Relaxed structures: SnB2TiO6

Biaxial strain was applied to SnB2TiO6 in the (11-20) plane. Positive strain is tensile. Indices refer to the conventional cell of the ordered crystal (R-3). The atoms and the rest of the lattice relaxed, so that the only stress is the imposed one.

SnB2TiO6 (R-3), -1.6% biaxial strain in the (11-20) plane, relaxed in r2SCAN:
{"group": "P-1", "cell": {"a": 4.848, "b": 4.855, "c": 5.961, "alpha": 66.04, "beta": 66.6, "gamma": 61.31}, "sites": [["B", "2i", 0.2657, 0.2637, 0.2108], ["O", "2i", 0.0222, 0.5646, 0.2178], ["O", "2i", 0.1991, 0.0164, 0.2169], ["O", "2i", 0.4283, 0.8015, 0.7839], ["Sn", "1h", 0.5, 0.5, 0.5], ["Ti", "1a", 0, 0, 0]]}

SnB2TiO6 (R-3), -1.6% biaxial strain in the (11-20) plane, relaxed in PBEsol:
{"group": "P-1", "cell": {"a": 4.843, "b": 4.851, "c": 5.927, "alpha": 65.9, "beta": 66.52, "gamma": 61.33}, "sites": [["B", "2i", 0.2655, 0.2633, 0.2117], ["O", "2i", 0.0206, 0.565, 0.219], ["O", "2i", 0.1993, 0.0145, 0.2182], ["O", "2i", 0.4274, 0.8015, 0.783], ["Sn", "1h", 0.5, 0.5, 0.5], ["Ti", "1a", 0, 0, 0]]}

SnB2TiO6 (R-3), -1.6% biaxial strain in the (11-20) plane, relaxed in r2SCAN+rVV10:
{"group": "P-1", "cell": {"a": 4.843, "b": 4.851, "c": 5.913, "alpha": 65.86, "beta": 66.44, "gamma": 61.32}, "sites": [["B", "2i", 0.2651, 0.263, 0.2125], ["O", "2i", 0.0218, 0.5642, 0.2193], ["O", "2i", 0.1981, 0.0157, 0.2188], ["O", "2i", 0.4284, 0.8025, 0.7824], ["Sn", "1h", 0.5, 0.5, 0.5], ["Ti", "1a", 0, 0, 0]]}

SnB2TiO6 (R-3), -0.8% biaxial strain in the (11-20) plane, relaxed in r2SCAN:
{"group": "P-1", "cell": {"a": 4.873, "b": 4.876, "c": 6.009, "alpha": 66.11, "beta": 66.37, "gamma": 60.65}, "sites": [["B", "2i", 0.2648, 0.2639, 0.2094], ["O", "2i", 0.0203, 0.5667, 0.2161], ["O", "2i", 0.1988, 0.0175, 0.2155], ["O", "2i", 0.4299, 0.8014, 0.7847], ["Sn", "1h", 0.5, 0.5, 0.5], ["Ti", "1a", 0, 0, 0]]}

SnB2TiO6 (R-3), -0.8% biaxial strain in the (11-20) plane, relaxed in PBEsol:
{"group": "P-1", "cell": {"a": 4.868, "b": 4.871, "c": 5.975, "alpha": 65.98, "beta": 66.27, "gamma": 60.66}, "sites": [["B", "2i", 0.2646, 0.2635, 0.2104], ["O", "2i", 0.0186, 0.5671, 0.2173], ["O", "2i", 0.199, 0.0156, 0.2167], ["O", "2i", 0.4292, 0.8013, 0.7837], ["Sn", "1h", 0.5, 0.5, 0.5], ["Ti", "1a", 0, 0, 0]]}

SnB2TiO6 (R-3), -0.8% biaxial strain in the (11-20) plane, relaxed in r2SCAN+rVV10:
{"group": "P-1", "cell": {"a": 4.868, "b": 4.872, "c": 5.962, "alpha": 65.92, "beta": 66.2, "gamma": 60.65}, "sites": [["B", "2i", 0.2642, 0.2632, 0.2112], ["O", "2i", 0.0198, 0.5663, 0.2177], ["O", "2i", 0.198, 0.0168, 0.2173], ["O", "2i", 0.4301, 0.8023, 0.7832], ["Sn", "1h", 0.5, 0.5, 0.5], ["Ti", "1a", 0, 0, 0]]}

SnB2TiO6 (R-3), +0.8% biaxial strain in the (11-20) plane, relaxed in r2SCAN:
{"group": "P-1", "cell": {"a": 4.874, "b": 4.92, "c": 6.084, "alpha": 90.42, "beta": 113.37, "gamma": 119.66}, "sites": [["B", "2i", 0.4698, 0.7339, 0.2067], ["O", "2i", 0.2196, 0.021, 0.7867], ["O", "2i", 0.2292, 0.7997, 0.2125], ["O", "2i", 0.4115, 0.431, 0.2133], ["Sn", "1g", 0, 0.5, 0.5], ["Ti", "1a", 0, 0, 0]]}

SnB2TiO6 (R-3), +0.8% biaxial strain in the (11-20) plane, relaxed in PBEsol:
{"group": "P-1", "cell": {"a": 4.868, "b": 4.914, "c": 6.049, "alpha": 90.42, "beta": 113.49, "gamma": 119.65}, "sites": [["B", "2i", 0.4705, 0.7342, 0.2077], ["O", "2i", 0.2178, 0.0191, 0.7855], ["O", "2i", 0.2284, 0.7994, 0.2136], ["O", "2i", 0.4129, 0.4304, 0.2144], ["Sn", "1g", 0, 0.5, 0.5], ["Ti", "1a", 0, 0, 0]]}

SnB2TiO6 (R-3), +0.8% biaxial strain in the (11-20) plane, relaxed in r2SCAN+rVV10:
{"group": "P-1", "cell": {"a": 4.869, "b": 4.915, "c": 6.036, "alpha": 90.42, "beta": 113.55, "gamma": 119.65}, "sites": [["B", "2i", 0.471, 0.7346, 0.2084], ["O", "2i", 0.2182, 0.0203, 0.785], ["O", "2i", 0.2302, 0.8005, 0.2142], ["O", "2i", 0.4124, 0.4313, 0.2149], ["Sn", "1g", 0, 0.5, 0.5], ["Ti", "1a", 0, 0, 0]]}

SnB2TiO6 (R-3), +1.6% biaxial strain in the (11-20) plane, relaxed in r2SCAN:
{"group": "P-1", "cell": {"a": 4.851, "b": 4.943, "c": 6.112, "alpha": 90.81, "beta": 112.93, "gamma": 119.33}, "sites": [["B", "2i", 0.4677, 0.7318, 0.2053], ["O", "2i", 0.222, 0.0236, 0.7879], ["O", "2i", 0.2257, 0.7979, 0.2106], ["O", "2i", 0.4104, 0.4307, 0.2125], ["Sn", "1g", 0, 0.5, 0.5], ["Ti", "1a", 0, 0, 0]]}

SnB2TiO6 (R-3), +1.6% biaxial strain in the (11-20) plane, relaxed in PBEsol:
{"group": "P-1", "cell": {"a": 4.844, "b": 4.937, "c": 6.075, "alpha": 90.84, "beta": 113.01, "gamma": 119.31}, "sites": [["B", "2i", 0.4683, 0.7321, 0.2063], ["O", "2i", 0.2204, 0.0216, 0.7866], ["O", "2i", 0.2246, 0.7975, 0.2116], ["O", "2i", 0.4116, 0.43, 0.2135], ["Sn", "1g", 0, 0.5, 0.5], ["Ti", "1a", 0, 0, 0]]}

SnB2TiO6 (R-3), +1.6% biaxial strain in the (11-20) plane, relaxed in r2SCAN+rVV10:
{"group": "P-1", "cell": {"a": 4.845, "b": 4.937, "c": 6.062, "alpha": 90.83, "beta": 113.09, "gamma": 119.32}, "sites": [["B", "2i", 0.4689, 0.7325, 0.207], ["O", "2i", 0.2206, 0.0227, 0.7861], ["O", "2i", 0.2266, 0.7986, 0.2123], ["O", "2i", 0.4112, 0.431, 0.2139], ["Sn", "1g", 0, 0.5, 0.5], ["Ti", "1a", 0, 0, 0]]}

SnB2TiO6 (R-3), +1.6% biaxial strain in the (11-20) plane, other dimensions held, relaxed in r2SCAN:
{"group": "P-1", "cell": {"a": 4.898, "b": 4.956, "c": 6.139, "alpha": 66.39, "beta": 66.49, "gamma": 60.39}, "sites": [["B", "2i", 0.264, 0.2669, 0.2049], ["O", "2i", 0.0218, 0.5687, 0.2117], ["O", "2i", 0.1964, 0.0244, 0.2113], ["O", "2i", 0.4301, 0.8008, 0.7891], ["Sn", "1h", 0.5, 0.5, 0.5], ["Ti", "1a", 0, 0, 0]]}

SnB2TiO6 (R-3), +1.6% biaxial strain in the (11-20) plane, other dimensions held, relaxed in PBEsol:
{"group": "P-1", "cell": {"a": 4.892, "b": 4.951, "c": 6.104, "alpha": 66.27, "beta": 66.37, "gamma": 60.39}, "sites": [["B", "2i", 0.2637, 0.2665, 0.2059], ["O", "2i", 0.02, 0.5693, 0.2127], ["O", "2i", 0.1969, 0.0223, 0.2124], ["O", "2i", 0.4295, 0.8005, 0.7879], ["Sn", "1h", 0.5, 0.5, 0.5], ["Ti", "1a", 0, 0, 0]]}

SnB2TiO6 (R-3), +1.6% biaxial strain in the (11-20) plane, other dimensions held, relaxed in r2SCAN+rVV10:
{"group": "P-1", "cell": {"a": 4.893, "b": 4.952, "c": 6.09, "alpha": 66.21, "beta": 66.31, "gamma": 60.39}, "sites": [["B", "2i", 0.2635, 0.2662, 0.2066], ["O", "2i", 0.0212, 0.5684, 0.2132], ["O", "2i", 0.1959, 0.0235, 0.213], ["O", "2i", 0.4303, 0.8015, 0.7874], ["Sn", "1h", 0.5, 0.5, 0.5], ["Ti", "1a", 0, 0, 0]]}
